Relaxed structures from a DFT study of interstitial O near the interface of amorphous HfO2 on amorphous InGaZn4O7

They can include metastable forms and reference structures, such as a clean host or a free molecule. Learned potentials proposed many of the starting structures, and made any amorphous part.

A periodic cell (Ga11Hf40In11O157Zn44), relaxed in r2SCAN:
263
Lattice="11 0 0 0 11 0 0 0 26.5684" pbc="T T T"
O 4.378 8.547 0.062
O 2.907 6.405 0.611
O 10.883 7.101 0.588
In 1.455 2.533 0.827
O 6.706 8.965 0.944
O 9.665 9.493 0.913
Zn 7.288 7.114 1.129
Zn 0.082 10.797 1.085
O 6.134 5.547 1.314
O 1.842 9.955 1.271
Zn 5.85 1.763 1.419
O 1.174 4.474 1.444
Zn 2.828 8.333 1.366
O 5.115 10.95 1.518
In 7.924 10.502 1.61
Zn 4.379 6.008 1.948
O 10.825 1.573 2.023
Zn 3.265 0.031 2.109
Zn 10.116 7.919 2.212
O 7.761 1.436 2.317
O 2.591 1.839 2.442
Zn 5.466 9.137 2.536
O 5.387 3.216 2.582
O 8.874 4.124 2.66
Zn 6.899 4.356 2.686
Ga 9.261 2.358 2.77
O 8.369 7.251 2.797
O 4.145 7.797 2.832
Zn 1.429 5.173 3.181
O 3.413 5.396 3.559
O 6.984 9.947 3.598
Zn 0.946 1.828 3.708
In 3.705 3.196 3.713
O 0.076 6.51 3.658
O 10.21 9.175 3.929
O 3.925 10.584 3.986
In 9.012 5.701 4.12
Zn 5.726 0.22 4.407
O 1.683 3.512 4.394
O 9.913 1.877 4.509
O 2.137 8.383 4.548
Zn 8.151 8.687 4.467
O 7.069 4.871 4.605
Ga 3.536 7.025 4.586
Zn 10.083 10.946 4.731
Ga 0.365 7.958 4.78
O 4.987 2.055 5.03
O 1.224 0.299 5.09
Ga 2.698 10.04 5.177
Zn 6.346 3.346 5.459
O 8.243 7.197 5.677
O 5.006 7.395 5.65
Zn 1.004 4.673 5.859
O 10.011 4.958 5.865
Zn 6.486 6.154 6.048
Zn 9.523 3.056 6.105
O 2.337 6.096 6.102
O 8.84 10.406 6.118
O 5.948 10.827 6.406
O 0.071 7.959 6.595
Ga 1.153 1.336 6.651
O 7.732 2.415 6.735
Zn 4.637 1.31 6.773
O 5.363 4.518 6.829
Zn 5.265 8.942 6.809
O 0.426 2.988 6.889
O 3.228 9.487 6.899
Ga 7.623 0.498 6.965
Zn 3.69 5.309 7.297
In 9.445 6.578 7.328
O 2.823 1.105 7.399
Zn 10.137 9.591 7.375
Zn 1.978 7.716 7.504
O 0.065 0.311 7.734
O 7.628 5.538 7.973
In 6.57 3.685 8.411
O 6.225 8.352 8.42
O 5.213 2.058 8.482
Ga 2.649 10.472 8.527
O 3.484 6.882 8.571
Zn 0.65 3.905 8.661
O 2.612 4.119 8.725
O 10.711 5.604 8.726
O 9.319 8.42 8.748
O 7.654 0.285 8.783
O 1.441 9.102 8.892
Zn 3.304 2.368 9.223
Ga 0.254 0.978 9.46
In 6.731 6.507 9.583
Zn 4.508 8.303 9.62
Zn 5.696 0.619 9.655
O 4.191 10.257 9.657
O 10.699 2.661 9.81
O 2.051 0.82 9.854
In 7.613 9.379 9.854
O 5.357 4.925 10.003
In 3.276 5.562 10.211
In 10.849 8.976 10.27
O 7.383 3.153 10.413
O 10.104 10.962 10.416
Zn 8.252 1.372 10.469
Ga 10.28 5.915 10.458
O 8.435 6.135 10.866
O 4.152 2.054 11.035
O 6.202 7.999 10.959
O 6.838 0.049 11.135
O 0.419 7.184 11.121
O 3.653 7.432 11.288
Zn 5.588 3.4 11.362
O 8.945 8.965 11.512
In 3.439 10.948 11.62
Zn 8.385 4.313 11.682
Zn 10.778 2.681 11.764
O 2.462 4.604 11.843
O 10.418 4.598 11.767
O 1.665 9.887 12.021
Zn 1.99 7.961 12.137
O 9.085 1.671 12.339
Zn 2.763 2.694 12.327
Zn 9.487 10.694 12.288
Zn 8.288 7.436 12.465
Ga 5.046 7.829 12.557
O 4.775 9.674 12.862
O 1.055 1.941 12.963
Zn 6.432 10.838 12.992
O 5.267 4.018 13.197
Zn 0.295 5.625 13.177
Zn 3.513 5.093 13.403
O 3.748 1.031 13.516
O 6.596 7.2 13.474
O 8.152 4.225 13.62
Zn 1.192 10.925 13.691
O 1.379 7.134 13.789
O 6.602 1.663 13.876
Ga 8.306 2.387 13.918
O 9.53 6.702 13.878
O 3.968 6.822 13.934
O 10.358 10.054 13.881
Zn 6.427 5.276 14.087
O 7.436 9.79 14.297
O 2.937 3.431 14.365
Zn 10.739 8.169 14.417
Hf 4.848 2.351 14.676
O 10.896 4.356 14.727
Zn 4.259 10.388 14.763
O 2.394 9.691 14.894
Hf 1.131 2.753 14.981
O 9.49 1.71 15.201
Hf 2.741 7.814 15.336
Hf 9.227 5.334 15.408
Hf 6.86 8.164 15.414
Hf 9.034 10.543 15.422
O 1.202 0.851 15.515
O 4.797 8.54 15.59
O 7.207 6.118 15.759
O 8.805 8.457 16.017
O 4.919 0.785 16.069
O 5.082 3.775 16.123
O 0.778 7.917 16.143
O 8.084 3.861 16.235
O 7.714 0.576 16.581
O 10.475 10.099 16.663
O 1.851 3.305 16.787
Hf 1.495 10.309 16.915
O 4.883 6.226 17.145
O 9.8 6.092 17.183
Hf 8.775 2.233 17.292
O 2.909 8.718 17.296
O 6.474 9.14 17.257
Hf 3.45 4.51 17.425
Hf 6.539 4.778 17.455
Hf 10.29 8.069 17.517
Hf 6.03 0.217 17.734
Hf 4.761 8.164 17.836
O 10.259 3.578 17.93
O 2.006 0.773 18.088
O 2.449 6 18.176
O 10.168 1.099 18.337
O 7.269 2.94 18.404
Hf 0.921 2.351 18.528
O 4.951 4.23 18.713
O 0.496 9.408 18.65
O 7.661 5.907 18.79
O 4.727 10.025 18.791
O 8.879 8.711 18.945
O 7.572 0.391 19.106
O 2.5 3.63 19.189
Hf 9.619 5.16 19.187
O 5.14 1.52 19.271
O 0.179 6.881 19.389
Hf 9.416 10.674 19.625
O 5.608 7.541 19.717
Hf 1.804 5.595 20.03
Hf 7.67 7.662 20.202
Hf 4.22 3.127 20.257
O 0.177 4.391 20.33
O 8.769 3.651 20.409
Hf 1.082 8.709 20.394
O 0.757 1.833 20.49
Hf 7.29 2.049 20.474
Hf 4.369 10.92 20.521
O 2.432 10.239 20.604
O 2.682 7.448 20.699
O 9.083 1.185 20.953
O 9.006 6.386 20.971
O 10.911 10.301 21.072
O 5.939 3.481 21.172
O 3.41 1.556 21.337
O 3.415 4.878 21.271
O 8.359 9.543 21.305
O 6.176 0.484 21.42
Hf 10.255 2.813 21.513
Hf 4.665 7.341 21.582
O 4.737 9.392 21.82
Hf 1.615 0.624 21.92
O 6.732 7.932 22.09
O 10.969 8.016 22.124
O 1.192 5.849 22.362
O 5.69 5.881 22.582
Hf 6.627 9.974 22.631
O 7.619 2.459 22.732
Hf 9.974 6.134 22.743
O 1.443 3.066 22.803
Hf 9.905 9.866 22.85
O 10.806 1.039 22.968
Hf 6.401 4.067 23.092
O 10.143 4.085 23.076
Hf 2.66 4.517 23.13
O 1.653 9.693 23.099
O 3.592 7.347 23.351
Hf 1.57 7.647 23.459
O 4.45 3.462 23.614
O 8.114 5.431 23.574
O 8.246 10.76 23.636
O 8.926 8.014 23.673
O 2.291 0.962 23.892
Hf 7.013 7.083 24.082
O 5.659 0.615 24.265
Hf 0.447 2.335 24.529
O 6.082 8.91 24.463
Hf 7.666 1.448 24.623
O 10.952 6.723 24.595
O 2.375 5.685 24.779
O 10.701 9.673 24.786
Hf 4.011 1.845 24.866
Zn 9.068 4.055 24.865
O 9.479 2.057 25.073
O 7.095 3.489 25.058
Hf 1.806 10.356 25.117
O 5.563 6.025 25.204
O 2.082 8.328 25.322
Hf 3.875 7.079 25.435
O 2.304 2.969 25.5
O 10.918 4.092 25.664
Hf 9.807 8.099 25.698
O 3.633 10.994 25.804
O 8.089 7.109 25.911
O 0.768 0.884 26.089
Hf 5.526 10.154 26.059
O 7.218 0.381 26.342
Zn 5.848 4.353 26.327
O 4.949 2.608 26.434
Hf 1.013 5.64 26.36

A periodic cell (Ga22Hf80In22O315Zn88, charge +2), relaxed in HSE06:
527
Lattice="11 11 0 -11 11 0 0 0 26.5684" pbc="T T T"
O -6.632 8.614 0.122
O 4.375 8.598 0.115
O -0.087 7.096 0.54
O -0.06 18.104 0.542
O 2.924 6.46 0.648
O 2.946 17.482 0.626
In 1.471 2.497 0.838
O -4.241 8.962 0.902
O 6.755 8.963 0.915
O -1.299 9.49 0.876
In 1.457 13.512 0.863
O -1.293 20.484 0.875
Zn -3.674 7.096 1.104
Zn 0.148 10.781 1.059
Zn -3.672 18.1 1.118
Zn 0.153 21.775 1.057
O -4.845 5.537 1.292
O -4.843 16.543 1.319
Zn -8.151 8.368 1.428
Zn 2.848 8.366 1.424
Zn -5.11 12.782 1.417
Zn 5.898 12.783 1.415
O 1.266 4.455 1.46
O -9.151 9.96 1.515
O 1.854 9.963 1.493
O -5.858 10.971 1.507
O 5.148 10.973 1.509
O 1.308 15.479 1.469
In -3.027 10.499 1.569
In 7.977 10.499 1.557
Zn 4.41 17.024 1.948
O -0.131 1.572 2.01
Zn 4.409 6.03 1.963
O -0.137 12.576 2.029
Zn -0.832 7.918 2.179
Zn -7.691 11.062 2.179
Zn 3.31 11.063 2.174
Zn -0.828 18.909 2.185
O -3.184 12.42 2.292
O 7.821 12.421 2.272
Zn -5.472 9.155 2.497
Zn 5.527 9.156 2.505
O -8.373 12.872 2.466
O 2.62 12.867 2.481
O -5.593 14.22 2.586
O 5.402 14.224 2.576
Ga -1.695 2.351 2.747
O -2.101 4.112 2.668
Zn -4.081 4.368 2.676
O -2.104 15.113 2.696
Zn -4.083 15.368 2.705
O -2.572 7.231 2.773
Ga -1.702 13.351 2.77
O -2.568 18.229 2.788
O -6.772 7.81 2.855
O 4.222 7.814 2.861
Zn 1.48 5.17 3.199
Zn 1.482 16.175 3.216
O 3.457 5.428 3.615
O -3.955 9.948 3.569
O 7.054 9.948 3.567
O 3.464 16.427 3.608
Zn 0.989 1.853 3.713
O 0.123 6.508 3.652
Zn 0.987 12.851 3.733
In -7.255 14.214 3.729
In 3.742 14.215 3.724
O 0.118 17.501 3.669
O -0.739 9.168 3.917
O -0.736 20.162 3.923
O -7.002 10.582 4.025
O 3.99 10.577 4.021
In -1.941 5.687 4.107
In -1.947 16.691 4.135
O 1.74 3.532 4.431
Zn -2.788 8.643 4.388
Zn 8.215 8.645 4.402
Zn -5.206 11.236 4.399
Zn 5.792 11.225 4.386
O 1.738 14.534 4.441
O -1.029 1.878 4.485
O -1.034 12.88 4.507
O -3.896 4.881 4.596
Ga 3.639 7.067 4.582
O 2.196 8.349 4.609
O -3.903 15.884 4.625
Ga 3.64 18.067 4.572
O 2.197 19.352 4.597
Zn -0.859 10.94 4.721
Zn 10.149 10.94 4.712
Ga 0.406 7.951 4.771
Ga 0.409 18.948 4.78
O -5.974 13.092 5.048
O 5.027 13.078 5.027
O -9.707 11.311 5.095
O 1.283 11.304 5.114
Ga -8.256 10.032 5.179
Ga 2.744 10.031 5.185
Zn -4.627 14.381 5.509
Zn 6.375 14.371 5.464
O -2.705 7.185 5.655
O -5.938 7.405 5.686
O 5.059 7.405 5.693
O -2.711 18.189 5.683
O -0.934 4.956 5.846
Zn 1.067 4.68 5.912
Zn 1.058 15.681 5.919
O -0.944 15.962 5.88
Zn -4.46 6.157 6.046
Zn -1.41 3.059 6.079
O -2.079 10.447 6.132
O 8.93 10.451 6.127
Zn -1.419 14.061 6.103
Zn -4.468 17.162 6.074
O 2.383 6.079 6.304
O 2.378 17.088 6.281
O -4.97 10.869 6.392
O 6.032 10.852 6.376
O 0.088 7.94 6.576
O 0.094 18.937 6.585
Ga 1.221 1.346 6.65
Zn -5.615 8.998 6.738
Ga 1.201 12.343 6.668
O 7.788 13.437 6.723
Zn 5.377 8.991 6.761
Zn -6.305 12.327 6.783
Zn 4.689 12.305 6.755
O -3.217 13.44 6.756
O 0.48 2.981 6.925
O -7.698 9.506 6.895
O 3.317 9.513 6.897
Ga 7.696 11.528 6.939
O 0.473 13.986 6.937
O -5.599 15.55 6.916
O 5.399 15.54 6.869
Ga -3.298 11.53 6.957
In -1.511 6.563 7.303
In -1.517 17.565 7.338
Zn -0.805 9.576 7.359
O -8.118 12.139 7.422
O 2.875 12.133 7.415
Zn 3.734 16.302 7.444
Zn -0.807 20.573 7.355
Zn 3.73 5.308 7.502
Zn 2.004 18.661 7.549
Zn 1.998 7.648 7.562
O 0.206 0.252 7.731
O 0.152 11.287 7.751
O -3.32 5.529 7.98
O -3.317 16.532 8.051
O -4.625 8.356 8.348
O 6.364 8.344 8.375
In -4.379 14.681 8.439
In 6.633 14.668 8.38
Ga -8.322 10.459 8.482
Ga 2.684 10.457 8.482
O 5.29 13.04 8.467
O -5.727 13.051 8.518
Zn 0.675 3.9 8.711
O -0.292 5.586 8.73
O -1.594 8.402 8.749
O 7.723 11.281 8.746
Zn 0.674 14.899 8.72
O -1.588 19.398 8.749
O -3.278 11.279 8.766
O -0.272 16.599 8.771
O 3.533 17.897 8.842
O 2.639 4.154 8.918
O 3.519 6.897 8.871
O 1.499 9.074 8.863
O 2.647 15.141 8.854
O 1.522 20.054 8.9
Zn -7.648 13.363 9.22
Zn 3.36 13.353 9.175
Ga 0.295 0.924 9.448
Zn -6.339 8.369 9.428
Zn 4.656 8.354 9.477
Ga 0.281 11.937 9.475
In -4.218 6.466 9.584
O -6.771 10.262 9.599
O 4.227 10.252 9.607
Zn -5.222 11.548 9.609
Zn 5.757 11.581 9.639
In -4.227 17.476 9.65
O -0.268 2.593 9.806
In -3.275 9.359 9.797
In 7.719 9.362 9.783
O 2.08 11.776 9.846
O -8.912 11.772 9.854
O -0.254 13.616 9.854
O 5.394 15.915 10.015
O -5.614 15.918 10.068
In -0.066 8.94 10.264
In -0.063 19.934 10.276
O -0.846 10.884 10.416
O 10.155 10.876 10.37
Zn 8.299 12.386 10.387
O -3.601 14.133 10.429
O 7.412 14.146 10.367
In 3.352 16.497 10.39
In 3.338 5.524 10.466
Ga -0.705 5.928 10.459
Zn -2.714 12.363 10.465
Ga -0.688 16.925 10.499
O -4.917 7.985 10.832
O -2.552 6.121 10.881
O 6.072 8.012 10.887
O -2.536 17.128 10.923
O 4.164 13.042 10.979
O 0.512 7.15 11.088
O -4.067 10.996 11.103
O 6.961 10.994 11.087
O -6.905 13.106 11.065
O 0.498 18.159 11.173
Zn 5.616 14.344 11.299
Zn -5.408 14.361 11.37
O -2.06 8.877 11.491
In -7.621 10.991 11.533
In 3.382 10.978 11.515
O -2.052 19.881 11.477
Zn -2.554 4.266 11.646
O -0.557 4.568 11.714
Zn -2.547 15.271 11.65
Zn -0.201 2.644 11.759
Zn -0.19 13.671 11.805
O -0.538 15.598 11.789
O -9.339 9.831 11.992
O 1.656 9.839 11.965
O 2.407 15.541 11.995
O 2.323 4.624 12.084
O 3.726 6.951 12.079
O 3.725 17.921 12.102
Zn 2.05 7.969 12.169
Zn 9.396 10.67 12.187
Zn 2.062 18.967 12.19
Zn -1.549 10.617 12.258
O -1.874 12.618 12.324
O 9.105 12.658 12.264
Zn -8.249 13.691 12.395
Zn 2.81 13.665 12.36
Zn -2.667 7.376 12.536
Ga -5.779 7.965 12.516
Ga 5.181 7.974 12.605
O -6.236 9.746 12.592
Zn -2.664 18.417 12.559
O 4.773 9.797 12.666
Zn 6.485 10.762 12.94
O 1.034 1.844 12.984
Zn -4.573 10.801 12.957
O 1.079 12.911 13.015
Zn 0.548 5.47 13.083
O 5.166 14.959 13.118
O -5.838 15.033 13.188
Zn 0.377 16.611 13.223
O -4.452 7.03 13.426
O 6.592 7.075 13.442
O 3.681 12.054 13.401
Zn 3.578 16.19 13.409
O -7.259 11.945 13.468
O -2.813 4.097 13.576
Zn 3.478 5.119 13.637
O -2.791 15.129 13.585
Zn 1.102 10.846 13.697
Zn -9.92 10.872 13.696
O 1.402 7.128 13.784
O -4.424 12.639 13.803
O 6.609 12.58 13.768
O -0.811 21.102 13.814
O -1.439 6.653 13.89
O -0.756 9.981 13.897
Ga -2.693 13.289 13.891
Ga 8.326 13.264 13.866
O 1.369 18.259 13.895
Zn -4.516 5.05 14.002
Zn -4.493 16.131 13.953
O -1.388 17.723 13.956
O -3.743 9.606 14.282
O 7.328 9.613 14.307
Zn -0.247 19.284 14.306
O 2.943 3.203 14.409
Zn -0.253 8.115 14.362
O -0.072 4.26 14.64
Zn -6.879 10.318 14.6
Zn 4.109 10.258 14.617
Hf 4.867 13.201 14.592
O 4.562 8.185 14.726
Hf -6.18 13.284 14.661
O 2.992 14.263 14.703
O -0.057 15.297 14.72
O -6.386 8.315 14.782
O 2.244 9.714 14.895
Hf 1.117 2.677 14.975
O -8.786 9.707 14.953
Hf 1.099 13.645 15.008
O 9.334 12.538 15.221
O -1.607 12.59 15.21
O 3.351 16.829 15.207
Hf -1.717 5.254 15.363
Hf 2.592 7.716 15.421
Hf 8.837 10.244 15.431
Hf -2.184 10.34 15.407
Hf -1.753 16.241 15.381
Hf 2.761 18.751 15.39
O 3.109 5.758 15.452
Hf -4.389 7.874 15.493
O -3.72 5.899 15.617
Hf 6.519 7.849 15.577
O -10.021 11.837 15.64
O 1.009 11.8 15.581
O -3.744 16.91 15.624
O 5.259 14.745 15.915
O 4.816 11.675 15.954
O -6.222 11.752 16.018
O -2.454 8.337 16.106
O -5.926 14.782 16.059
O -0.26 20.293 16.145
O 0.664 7.922 16.17
O -2.845 14.764 16.241
O -2.798 3.767 16.259
O -2.547 19.398 16.279
O -3.413 11.51 16.53
O 7.593 11.375 16.561
Hf 3.388 15.409 16.645
O 1.052 18.063 16.643
O -0.71 9.983 16.665
O 1.773 3.334 16.803
Hf -9.535 10.329 16.93
Hf 1.341 10.265 16.899
O 1.781 14.188 16.889
O 5.39 6.59 17.033
O -5.581 6.67 16.994
O 5.848 9.113 17.018
O -4.982 9.223 16.994
Hf 3.348 4.63 17.132
O -1.17 5.984 17.168
O -8.028 8.772 17.201
O 2.909 8.764 17.193
Hf 8.707 13.054 17.226
O 1.38 16.815 17.18
O -1.305 16.991 17.185
Hf -2.256 13.101 17.251
Hf -4.434 4.723 17.372
Hf -4.447 15.713 17.384
Hf -0.844 8.004 17.52
Hf -0.832 18.91 17.568
Hf 5.846 11.069 17.659
Hf -5.101 11.24 17.668
O 2.561 16.933 17.985
O -0.83 3.38 18.146
Hf -6.291 8.163 18.097
O 1.916 11.685 18.124
O -8.948 11.761 18.122
O 10.162 11.791 18.069
O -0.797 14.505 18.109
Hf 4.462 7.931 18.208
O 2.958 6.227 18.321
O -0.877 12.017 18.329
O -3.804 13.834 18.315
O 7.182 13.864 18.316
O 4.663 15.278 18.3
Hf 0.913 2.313 18.502
O -6.154 15.272 18.511
O 0.408 20.377 18.55
Hf 0.855 13.278 18.589
O -3.366 5.788 18.739
O 0.367 9.368 18.671
O -3.396 16.784 18.787
O -2.241 8.664 18.926
O -6.226 10.031 18.909
O 4.709 9.9 18.955
O -3.513 11.304 19.023
O 7.456 11.295 19.009
O -2.158 19.627 18.952
O 2.28 3.8 19.198
Hf -1.501 5.085 19.204
O 5.041 12.502 19.173
Hf -1.556 16.058 19.25
O 0.269 6.849 19.323
O -5.898 12.545 19.252
O 2.139 14.714 19.446
O 0.212 17.859 19.369
Hf -1.666 10.604 19.6
Hf 9.315 10.613 19.578
O -5.366 7.499 19.791
O 5.617 7.451 19.854
Hf 4.104 14.242 19.998
Hf 1.814 5.684 20.08
Hf -6.845 14.25 20.112
Hf 1.676 16.56 20.218
Hf -3.342 7.715 20.322
Hf 7.634 7.706 20.325
Hf -3.847 12.976 20.347
Hf 7.145 13.006 20.321
Hf 1.052 19.73 20.339
O -2.415 3.663 20.409
Hf 1.056 8.777 20.42
O -2.414 14.586 20.393
O 0.59 1.957 20.472
Hf 4.314 10.992 20.542
O 2.704 18.485 20.506
O 2.734 7.562 20.623
O -8.621 10.273 20.556
O 2.366 10.314 20.596
Hf -6.674 10.992 20.564
O 0.517 12.96 20.587
O -0.086 4.649 20.717
O 8.974 12.171 20.759
O -0.167 15.676 20.801
O -2.027 6.398 20.903
O -2.085 12.085 20.901
O 5.817 14.443 21.042
O -2.101 17.384 20.978
O -0.161 21.304 21.015
O -0.163 10.331 21.078
O 3.284 12.682 21.146
O -5.141 14.417 21.138
O 3.517 4.979 21.202
O -7.717 12.66 21.167
O 3.527 16.024 21.159
O -2.696 9.499 21.293
O 8.306 9.529 21.265
O 6.114 11.528 21.41
Hf -0.998 2.751 21.544
O -4.89 11.514 21.459
Hf -6.369 7.342 21.616
Hf 4.659 7.399 21.69
Hf -1.081 13.697 21.651
O -6.317 9.418 21.837
Hf -9.461 11.684 21.825
O 4.674 9.456 21.887
Hf 1.547 11.722 21.858
O -0.063 18.957 22.049
O -0.089 7.978 22.083
O -4.34 7.953 22.158
O 6.68 8.002 22.175
O 1.356 5.937 22.305
O 1.361 16.909 22.325
Hf -0.822 5.891 22.466
Hf -0.867 16.899 22.54
O -5.344 5.858 22.607
O 5.727 5.893 22.641
O 7.767 13.493 22.616
Hf -4.459 10.011 22.728
Hf 6.535 10.061 22.723
O -3.178 13.542 22.686
Hf -1.139 20.824 22.839
O -0.198 1.15 22.904
O 1.662 3.242 22.938
Hf -1.151 9.86 22.875
Hf 6.506 15.06 22.925
O -9.431 9.715 22.989
O 1.599 9.707 23.015
O -0.19 12.141 22.992
O 1.733 14.27 22.999
Hf -4.508 15.073 23
Hf 2.883 4.662 23.144
Hf 2.975 15.681 23.139
O -0.764 3.941 23.185
O -0.73 14.937 23.243
O 3.52 18.291 23.314
O -2.788 5.496 23.384
O 3.526 7.275 23.366
Hf 1.49 7.696 23.484
O 8.261 10.858 23.544
O -2.768 16.466 23.477
Hf 1.497 18.695 23.461
O -2.767 10.874 23.559
O -6.434 14.488 23.632
O 4.61 14.46 23.62
O -2.221 8.278 23.797
O -8.67 11.98 23.758
O 2.339 11.987 23.786
O -2.154 19.209 23.753
Hf -3.934 7.063 24.093
Hf 7.073 7.082 24.103
O -5.308 11.583 24.241
O 5.707 11.57 24.209
Hf 0.493 2.451 24.481
O -0.099 6.709 24.469
O -5.011 8.873 24.493
O 6.043 8.889 24.501
Hf 0.528 13.471 24.513
O -0.062 17.703 24.486
Hf 7.717 12.489 24.629
O -0.247 9.648 24.743
Hf -3.275 12.492 24.665
O -0.252 20.654 24.729
O 2.397 5.682 24.848
O 2.446 16.686 24.841
Zn -1.899 4.126 24.889
Hf -6.971 12.876 24.853
Hf 4.035 12.875 24.855
O 7.166 14.574 24.923
Zn -1.892 15.104 24.94
Hf -9.191 10.431 24.982
Hf 1.817 10.424 25.004
O -3.862 14.554 24.983
O -1.493 2.078 25.072
O -1.49 13.088 25.122
O -5.445 6.102 25.224
O 5.564 6.104 25.248
O 2.115 8.404 25.291
O 2.127 19.416 25.259
Hf -7.111 7.18 25.443
Hf 3.87 7.143 25.471
O 2.353 2.902 25.567
Hf -1.193 8.084 25.649
O 2.391 13.895 25.614
O -0.054 4.094 25.719
O -7.375 11.02 25.749
O 3.649 11.013 25.744
Hf -1.169 19.088 25.654
O -0.024 15.089 25.768
O -2.846 6.971 25.895
O -2.84 18.019 25.91
O 0.79 0.871 26.034
Hf -5.474 10.181 26.068
Hf 5.538 10.17 26.069
O 0.802 11.876 26.051
Zn 5.895 15.392 26.238
O -3.747 11.381 26.319
O 7.268 11.369 26.292
O 5.124 13.581 26.35
Zn -5.128 15.393 26.278
Hf 1.05 5.62 26.405
O -5.94 13.595 26.378
Hf 1.091 16.633 26.403
